Relaxed structures: Pm-3m BaZrO3(110) on R3m CsGeI3(11-20)

2 cells of BaZrO3(110) on 1 of CsGeI3(11-20), with [1-10] along [1-10-1]; the film is strained by +2.3% and −0.6% in the plane and −0.4% along its normal. The learned potential PET-MAD placed the film on the substrate, for up to three pairs of terminations. DFT then relaxed up to 6 Å on each side of the interface, with the rest of the substrate held and the rest of the film rigid, and the same atoms of each slab alone.

The interface (14 Ba, 6 Cs, 6 Ge, 18 I, 42 O and 14 Zr atoms), relaxed in r2SCAN+rVV10:
100
Lattice="5.9553 0 0 0.2331 8.5009 0 0 0 60.48" pbc="T T F"
I 3.172 2.799 7.461
I 5.899 0.033 9.137
Ge 3.184 0.594 9.052
Cs 0.163 4.217 9.615
I 3.036 1.965 11.431
I 3.145 6.309 11.366
I 6.019 4.215 13.473
Ge 3.276 4.501 13.473
Cs 6.187 8.499 13.473
I 3.126 6.321 15.538
I 3.01 2.07 15.576
Ge 3.16 0.25 17.642
Cs 6.07 4.248 17.642
I 6.135 8.465 17.642
I 3.01 2.07 19.708
I 3.126 6.321 19.746
I 6.019 4.215 21.812
Ge 3.276 4.501 21.812
Cs 6.187 8.499 21.812
I 3.01 2.07 23.916
I 3.126 6.321 23.878
Ge 3.16 0.25 25.982
Cs 6.07 4.248 25.982
I 6.135 8.465 25.982
I 3.116 6.024 27.758
I 2.959 1.933 28.198
Ge 3.334 4.637 30.027
I 6.044 4.472 30.083
Cs 5.789 0.574 30.586
I 3.066 7.005 31.507
O 5.96 2.318 33.101
O 6.139 6.799 33.213
Ba 1.348 4.614 34.037
O 4.258 4.584 34.209
Ba 1.259 0.321 34.343
O 4.026 0.365 34.316
Zr 4.457 2.476 34.324
Zr 4.548 6.745 34.277
O 2.576 2.526 35.535
O 2.687 6.643 35.559
O 5.575 2.46 35.92
O 5.656 6.733 35.941
O 1.257 0.347 37.178
Zr 1.329 2.495 37.195
O 1.324 4.594 37.238
Ba 4.333 4.627 37.221
Zr 1.424 6.703 37.187
Ba 4.226 0.346 37.255
O 2.784 2.474 38.678
O 5.762 2.474 38.678
O 2.901 6.724 38.678
O 5.878 6.724 38.678
Ba 1.237 0.349 40.155
O 4.215 0.349 40.155
Zr 4.273 2.474 40.155
Ba 1.353 4.599 40.155
O 4.331 4.599 40.155
Zr 4.389 6.724 40.155
O 2.784 2.474 41.632
O 5.762 2.474 41.632
O 2.901 6.724 41.632
O 5.878 6.724 41.632
O 1.237 0.349 43.11
Ba 4.215 0.349 43.11
Zr 1.295 2.474 43.11
O 1.353 4.599 43.11
Ba 4.331 4.599 43.11
Zr 1.412 6.724 43.11
O 2.784 2.474 44.587
O 5.762 2.474 44.587
O 2.901 6.724 44.587
O 5.878 6.724 44.587
Ba 1.237 0.349 46.064
O 4.215 0.349 46.064
Zr 4.273 2.474 46.064
Ba 1.353 4.599 46.064
O 4.331 4.599 46.064
Zr 4.389 6.724 46.064
O 2.784 2.474 47.542
O 5.762 2.474 47.542
O 2.901 6.724 47.542
O 5.878 6.724 47.542
O 1.225 0.346 49.03
Ba 4.222 0.36 48.982
Zr 1.328 2.476 49.035
O 1.341 4.596 49.03
Ba 4.339 4.611 48.982
Zr 1.444 6.726 49.035
O 5.549 2.471 50.285
O 5.665 6.721 50.285
O 2.601 2.456 50.659
O 2.717 6.707 50.659
Zr 4.489 2.484 51.932
Zr 4.605 6.734 51.932
Ba 1.271 0.332 52.027
O 4.064 0.347 52.031
Ba 1.388 4.582 52.027
O 4.181 4.597 52.031
O 0.123 2.452 53.006
O 0.24 6.702 53.006

The strained slab of Pm-3m BaZrO3(110) alone (14 Ba, 42 O and 14 Zr atoms), relaxed in r2SCAN+rVV10:
70
Lattice="5.9553 0 0 0.2331 8.5009 0 0 0 33.6" pbc="T T F"
O 0.09 2.444 6.908
O 0.207 6.694 6.908
Ba 1.253 0.323 7.872
O 4.051 0.34 7.899
Ba 1.369 4.573 7.87
O 4.168 4.59 7.899
Zr 4.464 2.476 7.99
Zr 4.58 6.726 7.99
O 2.576 2.45 9.247
O 2.694 6.701 9.248
O 5.531 2.466 9.634
O 5.648 6.717 9.633
O 1.214 0.338 10.883
Ba 4.208 0.354 10.932
Zr 1.311 2.467 10.877
O 1.33 4.588 10.883
Ba 4.326 4.605 10.931
Zr 1.428 6.717 10.877
O 2.77 2.467 12.368
O 5.748 2.467 12.368
O 2.887 6.717 12.368
O 5.864 6.717 12.368
Ba 1.223 0.342 13.846
O 4.201 0.342 13.846
Zr 4.259 2.467 13.846
Ba 1.339 4.592 13.846
O 4.317 4.592 13.846
Zr 4.375 6.717 13.846
O 2.77 2.467 15.323
O 5.748 2.467 15.323
O 2.887 6.717 15.323
O 5.864 6.717 15.323
O 1.223 0.342 16.8
Ba 4.201 0.342 16.8
Zr 1.281 2.467 16.8
O 1.339 4.592 16.8
Ba 4.317 4.592 16.8
Zr 1.398 6.717 16.8
O 2.77 2.467 18.278
O 5.748 2.467 18.278
O 2.887 6.717 18.278
O 5.864 6.717 18.278
Ba 1.223 0.342 19.755
O 4.201 0.342 19.755
Zr 4.259 2.467 19.755
Ba 1.339 4.592 19.755
O 4.317 4.592 19.755
Zr 4.375 6.717 19.755
O 2.77 2.467 21.232
O 5.748 2.467 21.232
O 2.887 6.717 21.232
O 5.864 6.717 21.232
O 1.211 0.339 22.721
Ba 4.208 0.353 22.672
Zr 1.314 2.468 22.725
O 1.328 4.589 22.721
Ba 4.325 4.603 22.672
Zr 1.43 6.719 22.725
O 5.535 2.464 23.976
O 5.651 6.714 23.976
O 2.587 2.449 24.35
O 2.703 6.7 24.35
Zr 4.475 2.477 25.623
Zr 4.591 6.727 25.623
Ba 1.258 0.325 25.718
O 4.05 0.34 25.722
Ba 1.374 4.575 25.718
O 4.167 4.59 25.722
O 0.109 2.444 26.697
O 0.226 6.695 26.697
